Relaxed structures from a DFT study of a proton bound to O at the 180° domain wall on (11-20) in R3c LiNbO3

They can include metastable forms and reference structures, such as a clean host or a free molecule. Learned potentials proposed many of the starting structures, and made any amorphous part.

The defect with the wall at one place (HLi44Nb44O132, charge +1), relaxed in r2SCAN+rVV10:
221
Lattice="9.2254 2.9541 0 -9.2254 5.9081 0 4.6119 1.4767 28.1051" pbc="T T T"
O -1.569 2.245 0.295
O 3.059 4.878 0.338
O -6.183 5.196 0.295
O -1.549 7.837 0.345
O 3.151 2.029 0.63
O -1.464 4.984 0.627
Nb -2.812 3.505 1.31
Nb 4.1 3.518 1.261
Li 0.194 3.557 1.329
Li 7.062 3.565 1.307
Nb -7.424 6.459 1.316
Li -4.418 6.513 1.336
Nb -0.51 6.467 1.264
Li 2.45 6.515 1.304
O 5.47 4.973 1.96
O 0.858 7.926 1.961
O 5.459 2.264 2.209
O 0.846 5.216 2.209
O 0.874 1.92 2.267
O -3.738 4.873 2.268
O -1.425 3.387 2.826
O -6.036 6.338 2.827
O 3.178 3.741 2.925
O -1.434 6.695 2.925
O 7.786 3.5 3.165
O 3.174 6.452 3.167
Nb -0.531 2.031 3.832
Li 2.486 2.068 3.818
Nb -5.138 4.98 3.835
Li -2.131 5.021 3.822
Nb 1.775 4.986 3.849
Li 4.76 4.981 3.846
Nb -2.838 7.942 3.847
Li 0.143 7.934 3.843
O 0.872 3.485 4.507
O -3.739 6.44 4.506
O 0.872 0.771 4.736
O -3.738 3.727 4.744
O 5.508 3.391 4.832
O 0.896 6.346 4.831
O 3.203 4.869 5.387
O -1.409 7.824 5.386
O -1.435 2.248 5.479
O -6.046 5.206 5.481
O 3.177 2.01 5.713
O -1.434 4.965 5.714
Nb -2.833 3.508 6.394
Nb 4.078 3.51 6.38
Li 7.062 3.504 6.376
Li 0.177 3.551 6.402
Nb -7.452 6.465 6.381
Li -4.432 6.505 6.394
Nb -0.535 6.465 6.379
Li 2.451 6.459 6.375
O 5.475 4.981 7.056
O 0.864 7.938 7.054
O 5.481 2.272 7.294
O 0.871 5.229 7.293
O 0.878 1.915 7.39
O -3.734 4.868 7.396
O -1.433 3.405 7.952
O 3.146 3.75 8.01
O -6.049 6.366 7.953
O -1.468 6.704 8.008
O 7.77 3.506 8.26
O 3.162 6.463 8.26
Nb -0.503 2.032 8.909
Li 2.489 2.097 8.89
Nb -5.128 5.003 8.9
Li -2.115 5.049 8.883
Li 4.738 5.047 8.913
Li 0.135 8.005 8.917
Nb 6.4 2.054 8.968
Nb 1.787 5.01 8.967
O 0.838 3.521 9.592
O -3.774 6.47 9.592
O 5.355 3.416 9.88
O 9.96 3.737 9.921
O 0.743 6.371 9.878
O 5.351 6.681 9.923
O 3.07 4.857 10.512
O -1.546 7.806 10.511
O 7.682 5.174 10.557
O 3.071 8.128 10.553
O 2.964 2.117 10.843
O -1.649 5.066 10.843
Nb -2.613 3.568 11.425
Li 8.283 3.527 11.507
Li 1.325 3.55 11.537
Nb 4.312 3.603 11.508
Nb -7.203 6.523 11.455
Li -3.293 6.504 11.542
Li 3.65 6.488 11.515
Nb -0.301 6.553 11.508
O 5.255 5.09 12.175
O 0.639 8.046 12.164
O 0.662 1.897 12.428
O -3.948 4.848 12.426
O 5.229 2.234 12.482
O 0.618 5.188 12.48
O 2.921 3.729 13.038
O -1.692 6.683 13.038
O -1.687 3.365 13.15
O -6.306 6.317 13.146
O 7.552 3.617 13.378
O 2.934 6.576 13.385
Li 3.628 2.094 14.021
Nb 6.634 2.13 14.032
Li -1.008 5.064 14.031
Nb 2.023 5.08 14.037
Nb 8.914 5.128 14.007
Li 1.331 8.031 14.021
Nb 4.342 8.038 14.04
Li 5.929 5.095 14.056
O 0.612 3.636 14.719
O -4.005 6.593 14.716
O 0.612 6.359 14.948
O 5.228 3.404 14.951
O 9.811 3.734 15.05
O 5.204 6.692 15.06
O 7.519 5.204 15.623
O 2.903 8.162 15.628
O 2.909 4.869 15.686
O -1.711 7.826 15.689
O 2.908 2.157 15.93
O -1.705 5.116 15.935
Nb 11.179 3.61 16.495
Li 1.324 3.612 16.612
Nb 4.335 3.6 16.601
Li 8.208 3.593 16.6
Li 3.631 6.528 16.58
Nb 6.644 6.547 16.594
Li -3.269 6.57 16.594
Nb -0.287 6.557 16.593
O 5.213 5.119 17.266
O 0.59 8.074 17.272
O 9.828 4.897 17.52
O 5.21 7.854 17.516
O 5.19 2.258 17.603
O 0.578 5.213 17.589
O 2.884 3.759 18.148
O -1.723 6.699 18.161
O 7.512 6.357 18.26
O 2.884 9.35 18.251
O 7.518 3.646 18.502
O 2.883 6.614 18.48
Nb 4.204 8.186 19.044
Li 6.068 5.032 19.093
Nb 1.998 5.094 19.144
Nb 6.64 2.127 19.17
Li 3.585 2.213 19.157
Li -1.032 5.087 19.161
Nb 8.961 5.088 19.171
Li 1.23 8.028 19.171
O 0.624 3.643 19.847
O -4.002 6.56 19.845
O 5.201 3.39 20.066
O 0.57 6.342 20.063
O 5.111 6.577 20.091
O 9.815 3.738 20.158
H 4.421 5.882 20.188
O 3.003 4.961 20.749
O 7.511 5.218 20.728
O 2.893 8.174 20.726
O -1.7 7.834 20.807
O -1.763 5.096 21.044
O 2.888 2.177 21.051
Nb 4.334 3.559 21.746
Li 8.241 3.598 21.714
Li -3.296 6.499 21.735
Nb -0.295 6.533 21.735
Nb 2.022 9.507 21.733
Li 1.302 3.563 21.756
Nb 6.646 6.526 21.774
Li 3.518 6.644 21.827
O 5.238 5.086 22.383
O 0.616 8.041 22.379
O 9.817 4.847 22.639
O 5.178 7.779 22.622
O 5.215 2.222 22.703
O 0.593 5.186 22.695
O 2.895 3.741 23.242
O -1.718 6.67 23.267
O 7.551 6.357 23.383
O 2.931 9.306 23.368
O 7.529 3.625 23.608
O 2.892 6.591 23.638
Li 3.645 2.134 24.279
Li 5.916 5.013 24.311
Nb 8.951 5.041 24.312
Li -0.96 5.09 24.284
Nb 2.015 5.068 24.295
Nb -2.577 8.024 24.29
Li 1.317 7.966 24.296
Nb 4.33 8.018 24.306
O 0.642 3.59 24.946
O -3.969 6.55 24.945
O 5.227 3.338 25.175
O 0.608 6.293 25.179
O 9.852 3.695 25.285
O 5.236 6.66 25.28
O 7.544 5.169 25.841
O 2.94 8.128 25.849
O 2.971 4.827 25.894
O -1.637 7.79 25.9
O 12.176 5.071 26.153
O 7.563 8.028 26.152
Li 1.366 3.515 26.82
Li 8.24 3.532 26.797
Li -3.247 6.472 26.821
Li 3.629 6.482 26.788
Nb 6.625 6.544 26.821
Nb 2.019 9.495 26.834
Nb 4.327 3.551 26.875
Nb -0.288 6.511 26.881
O 5.276 5.052 27.477
O 0.668 8.006 27.485
O 5.378 2.205 27.772
O 9.994 4.835 27.809
O 0.764 5.158 27.77
O 5.382 7.789 27.81

The defect with the wall at one place (HLi44Nb44O132, charge +1), relaxed in r2SCAN+rVV10:
221
Lattice="9.2254 2.9541 0 -9.2254 5.9081 0 4.6119 1.4767 28.1051" pbc="T T T"
O -1.574 2.275 0.297
O 3.044 4.909 0.335
O -6.188 5.23 0.295
O -1.567 7.862 0.338
O 3.136 2.06 0.623
O -1.474 5.012 0.623
Nb 4.091 3.553 1.232
Nb -0.522 6.504 1.237
Nb -2.826 3.527 1.289
Li 0.171 3.578 1.316
Li 7.053 3.596 1.291
Nb -7.437 6.479 1.288
Li -4.439 6.533 1.318
Li 2.44 6.549 1.288
O 5.464 4.993 1.953
O 0.852 7.946 1.953
O 5.441 2.28 2.207
O 0.829 5.232 2.205
O 0.863 1.94 2.264
O -3.745 4.896 2.261
O -1.436 3.412 2.827
O -6.047 6.367 2.821
O 3.183 3.772 2.926
O -1.429 6.725 2.926
O 7.77 3.522 3.165
O 3.159 6.474 3.16
Nb 6.38 2.046 3.821
Nb -0.536 2.058 3.81
Li 2.487 2.095 3.803
Nb -5.152 5.012 3.81
Nb 1.771 4.998 3.818
Li 4.756 4.985 3.822
Li -2.128 5.053 3.808
Li 0.145 7.942 3.822
O 0.883 3.492 4.495
O -3.726 6.443 4.495
O 0.864 0.769 4.722
O -3.749 3.719 4.721
O 5.509 3.396 4.839
O 0.896 6.349 4.835
O 3.196 4.887 5.401
O -1.415 7.841 5.398
O -1.407 2.275 5.487
O -6.027 5.229 5.47
O 3.182 2.022 5.717
O -1.425 4.968 5.74
Nb 1.758 0.589 6.359
Nb -2.847 3.527 6.351
Li 0.175 3.538 6.364
Nb 4.078 3.542 6.364
Li 7.088 3.548 6.378
Li -4.443 6.489 6.364
Nb -0.524 6.502 6.358
Li 2.481 6.508 6.371
O 0.908 7.924 7.043
O 5.506 4.971 7.056
O 5.495 2.242 7.299
O 0.877 5.19 7.299
O 0.878 1.925 7.363
O -3.728 4.859 7.367
O -1.49 3.383 8.039
O 3.21 3.731 8.036
O -6.034 6.361 7.953
O -1.382 6.714 8.032
O 7.813 3.485 8.288
O 3.201 6.443 8.283
Li 2.485 2.075 8.944
Nb 6.391 2.056 8.93
Li 4.659 4.908 8.942
Nb -5.147 5.038 8.901
Nb 1.771 5.011 8.93
Li 0.183 7.948 8.935
Nb -0.507 2.035 8.956
Li -2.003 5.148 8.956
H -2.933 3.347 9.132
O 0.911 3.476 9.604
O -3.681 6.405 9.587
O 10.144 3.708 9.845
O 5.604 6.558 9.783
O 5.516 3.379 9.946
O 0.9 6.338 9.939
O 3.218 4.857 10.512
O -1.403 7.809 10.518
O 7.832 5.18 10.603
O 3.252 8.129 10.583
O 3.217 2 10.833
O -1.396 4.957 10.842
Li 0.253 3.527 11.506
Nb 4.086 3.52 11.504
Li 7.096 3.501 11.486
Li -4.42 6.469 11.486
Nb -0.52 6.484 11.506
Li 2.503 6.474 11.496
Nb 1.799 9.427 11.505
Nb 6.521 6.454 11.696
O 5.516 4.963 12.184
O 0.914 7.906 12.164
O 5.518 2.247 12.412
O 0.908 5.199 12.418
O 0.912 1.904 12.479
O -3.718 4.862 12.452
O -1.376 3.397 13.079
O -6.002 6.334 13.05
O 3.198 3.713 13.158
O -1.406 6.674 13.165
O 7.812 3.487 13.379
O 3.206 6.434 13.393
Li 2.517 2.021 14.046
Nb 8.776 4.902 14.127
Li -2.119 5.019 14.115
Nb 1.788 4.987 14.067
Li 4.785 5.021 14.094
Nb -2.823 7.948 14.059
Li 0.216 7.937 14.068
Nb 4.08 7.942 14.072
O 0.877 3.497 14.729
O -3.728 6.446 14.713
O 10.115 3.737 14.953
O 5.514 6.713 14.953
O 5.503 3.385 15.065
O 0.894 6.34 15.071
O 3.2 4.883 15.624
O -1.418 7.84 15.626
O 7.767 5.218 15.675
O 3.148 8.177 15.685
O 3.167 2.025 15.928
O -1.438 4.981 15.951
Nb 4.11 3.515 16.598
Li 0.144 3.6 16.601
Li 7.087 3.563 16.573
Li -4.428 6.539 16.589
Nb -0.499 6.481 16.602
Li 2.486 6.514 16.565
Nb 11.058 3.552 16.712
Nb 6.405 6.503 16.651
O 5.463 4.998 17.257
O 0.85 7.963 17.265
O 9.962 4.898 17.544
O 5.353 2.26 17.593
O 0.747 5.223 17.595
O 5.347 7.847 17.552
O 3.069 3.705 18.225
O 7.687 6.335 18.183
O -1.544 6.657 18.229
O 3.072 9.31 18.189
O 7.58 3.599 18.517
O 2.968 6.562 18.518
Nb 2.02 5.063 19.142
Nb -2.591 8.014 19.145
Li 3.694 2.078 19.202
Li -0.939 5.021 19.191
Li 5.938 5.011 19.214
Nb 8.923 5.08 19.201
Li 1.308 7.967 19.235
Nb 4.333 8.005 19.218
O 0.654 3.609 19.842
O -3.962 6.555 19.844
O 5.272 3.362 20.096
O 0.661 6.317 20.1
O 5.25 6.649 20.149
O 9.857 3.71 20.15
O 7.547 5.202 20.718
O 2.934 8.158 20.709
O 2.943 4.847 20.812
O -1.674 7.797 20.813
O 2.944 2.137 21.05
O -1.671 5.085 21.052
Li 1.359 3.609 21.734
Nb 4.343 3.605 21.733
Li 8.245 3.565 21.712
Nb 11.256 3.611 21.718
Li 3.623 6.519 21.721
Li -3.256 6.561 21.735
Nb -0.271 6.555 21.735
Nb 6.654 6.558 21.738
O 5.249 5.104 22.395
O 0.633 8.056 22.391
O 9.856 4.862 22.629
O 5.24 7.811 22.623
O 5.219 2.245 22.718
O 0.605 5.196 22.721
O 2.914 3.725 23.274
O -1.701 6.678 23.275
O 7.556 6.348 23.373
O 2.938 9.296 23.361
O 7.547 3.631 23.6
O 2.932 6.583 23.602
Li 3.663 2.133 24.265
Nb 6.646 2.129 24.266
Li 5.936 5.039 24.297
Li -0.945 5.092 24.271
Nb 2.033 5.08 24.267
Nb 8.954 5.077 24.284
Li 1.327 7.995 24.289
Nb 4.336 8.036 24.276
O 0.64 3.61 24.944
O -3.976 6.566 24.939
O 5.241 3.367 25.182
O 0.628 6.322 25.182
O 9.848 3.721 25.28
O 5.233 6.68 25.277
O 7.548 5.193 25.838
O 2.936 8.147 25.838
O 2.965 4.85 25.898
O -1.648 7.805 25.897
O 12.174 5.092 26.148
O 7.562 8.049 26.146
Li 1.36 3.545 26.808
Li 8.228 3.554 26.779
Nb 11.235 3.605 26.803
Li -3.254 6.501 26.805
Li 3.619 6.508 26.777
Nb 6.619 6.564 26.799
Nb 4.319 3.591 26.854
Nb -0.293 6.546 26.853
O 5.272 5.08 27.477
O 0.659 8.035 27.48
O 5.36 2.228 27.766
O 9.986 4.864 27.809
O 0.747 5.183 27.766
O 5.374 7.818 27.808

The defect with the wall at one place (HLi44Nb44O132, charge +1), relaxed in r2SCAN+rVV10:
221
Lattice="9.2254 2.9541 0 -9.2254 5.9081 0 4.6119 1.4767 28.1051" pbc="T T T"
O -1.585 2.273 0.3
O 3.032 4.907 0.341
O -6.199 5.226 0.299
O -1.583 7.864 0.34
O 3.126 2.057 0.628
O -1.49 5.013 0.624
Nb 4.082 3.549 1.237
Nb -0.538 6.508 1.233
Nb -2.828 3.52 1.292
Li 0.167 3.575 1.316
Li 7.039 3.591 1.292
Nb -7.44 6.471 1.294
Li -4.441 6.531 1.322
Li 2.426 6.545 1.287
O 5.453 4.993 1.958
O 0.838 7.946 1.959
O 5.429 2.281 2.211
O 0.812 5.233 2.203
O 0.859 1.94 2.269
O -3.755 4.892 2.271
O -1.442 3.411 2.825
O -6.055 6.362 2.826
O 3.162 3.776 2.927
O -1.45 6.726 2.924
O 7.762 3.524 3.165
O 3.146 6.478 3.16
Nb 6.37 2.044 3.827
Nb -0.539 2.055 3.808
Li 2.471 2.093 3.796
Nb -5.153 5.004 3.81
Li -2.143 5.047 3.807
Nb 1.75 5 3.814
Li 4.749 4.998 3.821
Li 0.128 7.947 3.83
O 0.861 3.505 4.505
O -3.75 6.454 4.503
O 0.854 0.782 4.736
O -3.757 3.736 4.743
O 5.491 3.408 4.833
O 0.874 6.359 4.833
O 3.178 4.912 5.388
O -1.427 7.843 5.396
O -1.437 2.275 5.475
O -6.045 5.232 5.477
O 3.155 2.041 5.701
O -1.45 4.987 5.719
Li 7.071 3.55 6.339
Nb 4.048 3.558 6.339
Nb 1.77 0.572 6.365
Nb -2.84 3.513 6.375
Li 0.165 3.554 6.398
Li -4.473 6.487 6.364
Nb -0.538 6.487 6.359
Li 2.432 6.498 6.369
O 5.477 4.977 7.048
O 0.871 7.943 7.044
O 5.451 2.251 7.268
O 0.857 5.237 7.309
O 0.875 1.916 7.395
O -3.735 4.876 7.393
O -6.046 6.374 7.949
O -1.435 3.409 7.951
O 3.152 3.767 8.002
O -1.455 6.732 8.027
O 7.757 3.512 8.256
O 3.152 6.473 8.263
Nb -0.509 2.045 8.909
Li 2.5 2.106 8.877
Nb 6.363 2.066 8.876
Nb -5.123 5.008 8.893
Li -2.117 5.056 8.872
Li 4.746 5.053 8.908
Li 0.164 8.023 8.875
Nb 1.786 5.016 8.961
O 0.852 3.515 9.586
O -3.763 6.491 9.592
O 5.369 3.414 9.872
O 9.942 3.73 9.943
O 0.742 6.372 9.899
O 5.349 6.694 9.916
O 3.078 4.841 10.525
O 7.673 5.2 10.543
O -1.536 7.869 10.534
O 3.074 8.138 10.55
O 2.972 2.116 10.849
O -1.663 5.1 10.837
Nb -2.618 3.595 11.44
Nb -0.402 6.684 11.434
Li 1.501 3.488 11.466
Nb 4.347 3.612 11.514
Li 8.297 3.641 11.525
Nb -7.198 6.526 11.463
Li -3.409 6.49 11.548
Li 3.631 6.497 11.517
O 5.295 5.085 12.192
O 0.67 8 12.2
O 0.667 1.88 12.431
O -3.971 4.822 12.43
O 0.55 5.035 12.422
O 5.239 2.227 12.48
H -0.156 4.354 12.528
O 2.943 3.724 13.046
O -1.684 6.677 13.043
O -1.58 3.439 13.095
O -6.292 6.306 13.145
O 7.548 3.629 13.382
O 2.894 6.541 13.374
Li 3.622 2.081 14.03
Nb 6.638 2.131 14.054
Nb 2.046 5.042 14.102
Nb 8.965 5.046 14.075
Li 5.95 5.069 14.084
Li 1.347 7.996 14.068
Nb 4.326 8.015 14.067
Li -1.133 5.121 14.151
O 0.653 3.598 14.73
O -3.982 6.558 14.71
O 0.593 6.299 14.938
O 5.235 3.374 14.959
O 9.836 3.701 15.058
O 5.211 6.663 15.052
O 7.526 5.201 15.599
O 2.912 8.128 15.624
O 2.942 4.864 15.708
O -1.684 7.808 15.682
O 2.928 2.136 15.944
O -1.715 5.103 15.976
Nb 4.356 3.547 16.635
Li 1.335 3.551 16.64
Li 8.259 3.572 16.613
Li -3.263 6.503 16.614
Nb -0.262 6.521 16.625
Li 3.656 6.534 16.624
Nb 6.638 6.521 16.626
Nb 2.045 9.48 16.619
O 5.234 5.077 17.279
O 0.621 8.039 17.272
O 9.841 4.845 17.517
O 5.219 7.799 17.522
O 5.236 2.212 17.593
O 0.618 5.179 17.589
O 2.924 3.709 18.166
O -1.681 6.67 18.173
O 7.534 6.329 18.261
O 2.923 9.29 18.265
O 7.532 3.617 18.503
O 2.919 6.572 18.506
Li 3.638 2.093 19.184
Li -0.97 5.046 19.173
Li 5.949 5.038 19.182
Nb 8.963 5.043 19.176
Nb 2.044 5.052 19.173
Nb -2.563 8.004 19.179
Li 1.335 7.994 19.177
Nb 4.349 8.001 19.183
O 0.62 3.612 19.824
O -3.989 6.567 19.831
O 5.223 3.369 20.067
O 0.612 6.324 20.069
O 9.839 3.706 20.161
O 5.227 6.66 20.162
O 7.535 5.189 20.735
O 2.921 8.143 20.736
O 2.93 4.86 20.81
O -1.68 7.818 20.817
O 2.915 2.14 21.06
O -1.696 5.094 21.058
Li 1.342 3.562 21.732
Nb 4.348 3.571 21.73
Li 8.263 3.575 21.73
Li -3.27 6.516 21.737
Nb -0.263 6.524 21.731
Li 3.649 6.527 21.729
Nb 6.656 6.528 21.726
Nb 2.041 9.482 21.729
O 5.235 5.09 22.387
O 0.623 8.043 22.389
O 9.837 4.848 22.637
O 5.226 7.802 22.637
O 5.222 2.225 22.706
O 0.61 5.178 22.706
O 2.914 3.722 23.271
O -1.699 6.675 23.272
O 7.542 6.344 23.38
O 2.929 9.298 23.381
O 7.533 3.625 23.609
O 2.921 6.579 23.609
Li 3.653 2.127 24.277
Li 5.925 5.032 24.294
Li -0.962 5.081 24.278
Nb 2.035 5.068 24.273
Nb 8.943 5.074 24.281
Nb -2.579 8.023 24.272
Li 1.314 7.985 24.293
Nb 4.334 8.026 24.281
O 0.633 3.608 24.942
O -3.979 6.562 24.942
O 5.229 3.357 25.181
O 0.616 6.312 25.181
O 9.834 3.716 25.286
O 5.223 6.67 25.287
O 7.538 5.188 25.847
O 2.925 8.142 25.848
O 2.96 4.846 25.901
O -1.653 7.8 25.902
O 12.163 5.091 26.152
O 7.551 8.045 26.153
Li 1.35 3.539 26.811
Li 8.224 3.55 26.784
Nb 11.221 3.6 26.799
Li -3.263 6.492 26.81
Li 3.614 6.503 26.782
Nb 6.611 6.554 26.804
Nb 4.316 3.581 26.855
Nb -0.298 6.537 26.854
O 5.261 5.073 27.483
O 0.648 8.028 27.484
O 5.352 2.223 27.77
O 9.972 4.862 27.814
O 0.738 5.178 27.769
O 5.361 7.816 27.813

The defect with the wall at one place (HLi44Nb44O132, charge +1), relaxed in r2SCAN+rVV10:
221
Lattice="9.2254 2.9541 0 -9.2254 5.9081 0 4.6119 1.4767 28.1051" pbc="T T T"
O -1.585 2.27 0.298
O 3.031 4.907 0.344
O -6.198 5.224 0.298
O -1.582 7.862 0.343
O 3.122 2.056 0.627
O -1.491 5.01 0.625
Nb 4.075 3.548 1.239
Nb -0.54 6.504 1.238
Nb -2.832 3.518 1.295
Li 0.162 3.572 1.317
Li 7.035 3.59 1.291
Nb -7.444 6.47 1.294
Li -4.448 6.526 1.32
Li 2.423 6.543 1.29
O 5.452 4.988 1.958
O 0.838 7.942 1.958
O 5.421 2.276 2.211
O 0.807 5.229 2.208
O 0.852 1.936 2.264
O -3.76 4.889 2.266
O -1.446 3.41 2.823
O -6.059 6.363 2.823
O 3.161 3.774 2.931
O -1.453 6.728 2.928
O 7.75 3.519 3.166
O 3.138 6.472 3.165
Nb 6.356 2.047 3.827
Nb -0.548 2.051 3.808
Li 2.468 2.095 3.801
Nb -5.164 5.004 3.812
Li -2.146 5.05 3.804
Nb 1.743 5 3.822
Li 4.739 4.988 3.823
Li 0.125 7.941 3.827
O 0.858 3.496 4.502
O -3.754 6.449 4.501
O 0.846 0.773 4.726
O -3.766 3.725 4.734
O 5.474 3.398 4.844
O 0.863 6.35 4.841
O 3.164 4.904 5.41
O -1.444 7.848 5.406
O -1.445 2.273 5.469
O -6.053 5.231 5.47
O 3.149 2.041 5.714
O -1.457 4.986 5.719
Nb 1.747 0.584 6.366
Nb -2.858 3.523 6.367
Li 0.135 3.542 6.381
Nb 4.037 3.557 6.366
Li 7.053 3.557 6.352
Li -4.487 6.49 6.361
Nb -0.565 6.5 6.367
Li 2.426 6.514 6.364
O 0.867 7.932 7.043
O 5.478 4.975 7.054
O 5.446 2.251 7.284
O 0.848 5.212 7.306
O 0.864 1.926 7.372
O -3.742 4.877 7.378
O -1.438 3.399 7.94
O -6.051 6.361 7.934
O -1.457 6.712 8.039
O 3.167 3.751 8.052
O 7.763 3.501 8.269
O 3.153 6.451 8.283
Li 2.434 2.05 8.939
Nb -0.547 2.051 8.914
Nb 6.341 2.056 8.899
Nb -5.149 5.012 8.889
Li -2.163 5.011 8.92
Nb 1.756 5.008 8.931
Li 4.792 5.037 8.941
Li 0.163 8.008 8.89
O 0.846 3.511 9.604
O -3.763 6.471 9.601
O 5.446 3.405 9.941
O 10.076 3.743 9.855
O 0.777 6.358 9.898
O 5.419 6.708 9.888
O -1.489 7.89 10.521
O 3.091 4.893 10.599
O 7.753 5.241 10.563
O 3.153 8.192 10.561
O 3.131 2.025 10.83
O -1.499 5.02 10.825
Li 0.062 3.472 11.446
Li 7.05 3.612 11.446
Nb -0.543 6.56 11.389
Nb 4.094 3.478 11.487
Li -4.476 6.512 11.476
Nb 6.436 6.508 11.535
Li 3.536 6.56 11.543
Nb 1.788 9.367 11.508
H 1.589 5.069 11.689
O 5.422 5.022 12.134
O 0.77 7.944 12.176
O 0.838 5.101 12.321
O 0.745 1.908 12.432
O -3.961 4.834 12.43
O 5.338 2.257 12.482
O -1.531 3.39 13.063
O 3.069 3.707 13.145
O -6.18 6.303 13.084
O -1.518 6.622 13.105
O 7.574 3.594 13.392
O 2.971 6.517 13.419
Nb -2.56 7.981 14.015
Li 3.666 2.052 14.074
Li -0.997 4.993 14.118
Li 5.93 5.007 14.097
Nb 8.963 5.046 14.053
Li 1.317 7.953 14.091
Nb 4.296 8.031 14.129
Nb 2.073 5.04 14.152
O 0.666 3.606 14.715
O -3.946 6.554 14.726
O 0.644 6.273 14.94
O 5.289 3.344 14.998
O 9.863 3.702 15.035
O 5.245 6.653 15.05
O 7.559 5.194 15.592
O 2.927 8.135 15.618
O -1.657 7.784 15.684
O 2.973 4.858 15.758
O 2.947 2.136 15.951
O -1.674 5.082 15.956
Nb 4.394 3.542 16.643
Li 8.249 3.557 16.593
Li -3.231 6.514 16.622
Nb -0.262 6.523 16.624
Nb 6.66 6.519 16.611
Nb 2.033 9.509 16.633
Li 1.343 3.556 16.65
Li 3.682 6.527 16.651
O 5.265 5.071 17.291
O 0.64 8.032 17.262
O 9.854 4.84 17.512
O 5.241 7.796 17.518
O 5.248 2.195 17.613
O 0.63 5.181 17.593
O 2.939 3.697 18.185
O -1.665 6.659 18.172
O 7.553 6.323 18.253
O 2.937 9.283 18.255
O 7.549 3.605 18.499
O 2.935 6.568 18.508
Li 3.658 2.087 19.188
Li -0.952 5.041 19.171
Nb 2.06 5.045 19.17
Li 5.963 5.037 19.185
Nb 8.964 5.042 19.186
Nb -2.551 7.999 19.183
Li 1.352 7.983 19.179
Nb 4.367 7.995 19.181
O 0.63 3.605 19.824
O -3.975 6.558 19.837
O 5.241 3.364 20.072
O 0.624 6.319 20.072
O 9.85 3.703 20.155
O 5.239 6.654 20.16
O 7.546 5.186 20.73
O 2.933 8.144 20.732
O 2.94 4.859 20.814
O -1.669 7.814 20.82
O 2.924 2.137 21.06
O -1.687 5.089 21.058
Li 1.354 3.559 21.736
Nb 4.356 3.569 21.732
Li 8.271 3.571 21.737
Li -3.262 6.514 21.743
Nb -0.253 6.52 21.732
Li 3.653 6.524 21.73
Nb 6.662 6.529 21.731
Nb 2.051 9.479 21.729
O 5.246 5.086 22.387
O 0.633 8.04 22.388
O 9.843 4.842 22.636
O 5.233 7.795 22.637
O 5.228 2.221 22.707
O 0.616 5.172 22.707
O 2.921 3.72 23.272
O -1.693 6.673 23.272
O 7.551 6.342 23.379
O 2.939 9.296 23.379
O 7.538 3.623 23.61
O 2.925 6.577 23.609
Li 3.659 2.126 24.279
Li 5.93 5.025 24.298
Li -0.955 5.08 24.281
Nb 2.039 5.066 24.274
Nb 8.951 5.069 24.283
Nb -2.574 8.02 24.273
Li 1.317 7.98 24.296
Nb 4.337 8.022 24.283
O 0.64 3.602 24.943
O -3.974 6.556 24.942
O 5.231 3.352 25.182
O 0.619 6.306 25.182
O 9.839 3.71 25.286
O 5.226 6.665 25.286
O 7.542 5.187 25.847
O 2.929 8.14 25.847
O 2.965 4.845 25.902
O -1.648 7.798 25.902
O 12.164 5.088 26.153
O 7.551 8.042 26.153
Li 1.351 3.534 26.814
Li 8.226 3.548 26.786
Nb 11.224 3.597 26.803
Li -3.261 6.487 26.813
Li 3.615 6.502 26.786
Nb 6.611 6.551 26.805
Nb 4.316 3.577 26.858
Nb -0.296 6.532 26.857
O 5.265 5.069 27.483
O 0.652 8.023 27.484
O 5.352 2.217 27.768
O 9.971 4.856 27.815
O 0.739 5.171 27.768
O 5.359 7.81 27.814
